Relaxed structures from a DFT study of a free-standing (100) film of 4 cation layers cut from rock salt (Fm-3m) ZnO; bare

They can include metastable forms, forms that only their symmetry keeps from distorting, and reference structures, such as a clean host or a free molecule. Many lattices were held, and may come from another functional. Learned potentials proposed many of the starting structures, and made any amorphous part.

A film (4 O and 4 Zn atoms), relaxed in r2SCAN+rVV10:
8
Lattice="3.0118 0 0 0 3.0118 0 0 0 20.4" pbc="T T F"
O 2.999 0.002 6.991
Zn 1.496 1.508 7.038
Zn 3.001 0.002 9.126
O 1.493 1.508 9.144
O 2.999 0.002 11.256
Zn 1.495 1.508 11.273
Zn 3.001 0.002 13.362
O 1.493 1.508 13.409
